Relaxed surfaces of CuGeO3 (Pmma)

Miller indices refer to the conventional cell with roughly a = 8.5 Å, b = 2.9 Å, c = 4.8 Å. A slab's termination, or an adsorbate's site, needn't be the most stable one. Unless it was free, the lattice is the bulk crystal's, which may come from another functional.

A (001) slab with H2O added as an adsorbate (8 Cu, 8 Ge, 2 H and 25 O atoms), relaxed in r2SCAN with the first 12 atoms held:
43
Lattice="5.8976 0 0 0 8.5054 0 0 0 25.0488" pbc="T T F"
O 2.945 6.383 5.846
O 5.894 6.382 5.847
Ge 1.471 6.383 6.805
Ge 4.42 6.38 6.805
O 4.421 4.944 7.818
O 1.472 4.952 7.824
O 1.471 7.817 7.821
O 4.419 7.81 7.826
Cu 2.946 4.282 8.856
Cu 5.895 4.282 8.855
Cu 2.945 8.473 8.863
Cu 5.894 8.473 8.863
O 1.471 0.699 9.876
O 4.418 0.698 9.876
O 1.473 3.554 9.878
O 4.421 3.553 9.878
O 2.946 6.353 10.663
O 5.895 6.357 10.672
Ge 1.469 2.125 10.883
Ge 4.422 2.124 10.883
Ge 1.475 6.372 11.664
Ge 4.418 6.374 11.664
O 2.946 2.133 11.882
O 5.895 2.13 11.878
O 1.479 7.833 12.627
O 4.415 7.836 12.625
O 1.476 4.967 12.699
O 4.416 4.97 12.701
Cu 2.946 0.002 13.68
Cu 2.946 4.166 13.657
Cu 5.896 4.249 13.731
Cu 5.895 8.45 13.718
O 1.481 3.466 14.688
O 4.413 3.474 14.693
O 1.482 0.574 14.802
O 4.41 0.58 14.798
O 5.892 6.383 15.191
Ge 1.476 2.065 15.737
Ge 4.418 2.068 15.737
H 0.754 6.701 15.694
H 5.128 6.665 15.708
O 2.947 2.092 16.712
O 5.895 2.085 16.7

A (001) slab with H2O added as an adsorbate (8 Cu, 8 Ge, 2 H and 25 O atoms), relaxed in r2SCAN with the first 12 atoms held:
43
Lattice="5.8976 0 0 0 8.5054 0 0 0 25.0488" pbc="T T F"
O 2.945 6.383 5.846
O 5.894 6.382 5.847
Ge 1.471 6.383 6.805
Ge 4.42 6.38 6.805
O 4.421 4.944 7.818
O 1.472 4.952 7.824
O 1.471 7.817 7.821
O 4.419 7.81 7.826
Cu 2.946 4.282 8.856
Cu 5.895 4.282 8.855
Cu 2.945 8.473 8.863
Cu 5.894 8.473 8.863
O 1.471 0.693 9.888
O 4.418 0.7 9.878
O 1.473 3.549 9.87
O 4.421 3.555 9.88
O 2.946 6.372 10.662
O 5.895 6.373 10.671
Ge 1.47 2.128 10.886
Ge 4.422 2.126 10.886
Ge 1.474 6.363 11.662
Ge 4.418 6.387 11.662
O 2.946 2.13 11.884
O 5.895 2.129 11.88
O 1.483 4.922 12.648
O 4.408 7.838 12.636
O 4.422 4.97 12.685
O 1.47 7.79 12.673
Cu 2.938 0.037 13.669
Cu 2.954 4.206 13.673
Cu 0.008 4.276 13.728
Cu 5.883 8.479 13.717
O 4.404 0.737 14.702
O 1.488 3.494 14.697
O 1.473 0.602 14.798
O 4.418 3.63 14.793
O 0.022 6.388 15.189
Ge 1.475 2.087 15.738
Ge 4.417 2.15 15.737
H 0.726 6.747 15.739
H 5.212 6.145 15.796
O 2.946 2.118 16.713
O 5.895 2.117 16.701

A (001) slab with NH3 added as an adsorbate (8 Cu, 8 Ge, 3 H, 1 N and 24 O atoms), relaxed in r2SCAN with the first 12 atoms held:
44
Lattice="5.8976 0 0 0 8.5054 0 0 0 25.0488" pbc="T T F"
O 2.945 6.383 5.846
O 5.894 6.382 5.847
Ge 1.471 6.383 6.805
Ge 4.42 6.38 6.805
O 4.421 4.944 7.818
O 1.472 4.952 7.824
O 1.471 7.817 7.821
O 4.419 7.81 7.826
Cu 2.946 4.282 8.856
Cu 5.895 4.282 8.855
Cu 2.945 8.473 8.863
Cu 5.894 8.473 8.863
O 1.472 0.71 9.867
O 4.417 0.709 9.868
O 1.472 3.565 9.891
O 4.422 3.564 9.89
O 2.947 6.341 10.656
O 5.895 6.342 10.666
Ge 1.47 2.128 10.886
Ge 4.422 2.128 10.886
Ge 1.475 6.355 11.657
Ge 4.418 6.355 11.656
O 2.946 2.126 11.885
O 5.895 2.103 11.881
O 1.478 7.831 12.6
O 4.418 7.831 12.601
O 1.477 4.972 12.717
O 4.414 4.972 12.717
Cu 2.947 0.019 13.638
Cu 5.896 0.038 13.616
Cu 2.946 4.19 13.695
Cu 5.895 4.395 13.86
O 1.469 0.624 14.724
O 4.425 0.624 14.724
O 1.493 3.519 14.761
O 4.4 3.519 14.761
N 5.893 6.099 15.526
H 0.807 6.7 15.632
H 5.085 6.707 15.621
Ge 1.477 2.067 15.732
Ge 4.417 2.067 15.732
H 5.884 5.481 16.33
O 2.947 2.023 16.708
O 5.896 2.065 16.696

A (001) slab (8 Cu, 8 Ge and 24 O atoms), relaxed in r2SCAN with the first 12 atoms held:
40
Lattice="5.8976 0 0 0 8.5054 0 0 0 25.0488" pbc="T T F"
O 2.945 6.383 5.846
O 5.894 6.382 5.847
Ge 1.471 6.383 6.805
Ge 4.42 6.38 6.805
O 4.421 4.944 7.818
O 1.472 4.952 7.824
O 1.471 7.817 7.821
O 4.419 7.81 7.826
Cu 2.946 4.282 8.856
Cu 5.895 4.282 8.855
Cu 2.945 8.473 8.863
Cu 5.894 8.473 8.863
O 1.47 0.698 9.881
O 4.419 0.697 9.882
O 1.473 3.557 9.879
O 4.421 3.556 9.878
O 2.945 6.365 10.665
O 5.893 6.37 10.666
Ge 1.471 2.128 10.884
Ge 4.421 2.128 10.884
Ge 1.471 6.374 11.662
Ge 4.419 6.374 11.662
O 2.946 2.132 11.879
O 5.895 2.13 11.88
O 1.469 4.956 12.681
O 4.418 4.955 12.681
O 1.472 7.811 12.655
O 4.419 7.81 12.656
Cu 2.945 0.023 13.685
Cu 5.894 0.024 13.683
Cu 2.944 4.213 13.69
Cu 5.893 4.219 13.694
O 1.47 0.674 14.728
O 4.42 0.675 14.727
O 1.471 3.538 14.717
O 4.418 3.539 14.717
Ge 1.47 2.11 15.74
Ge 4.419 2.11 15.74
O 2.945 2.112 16.699
O 5.894 2.117 16.699
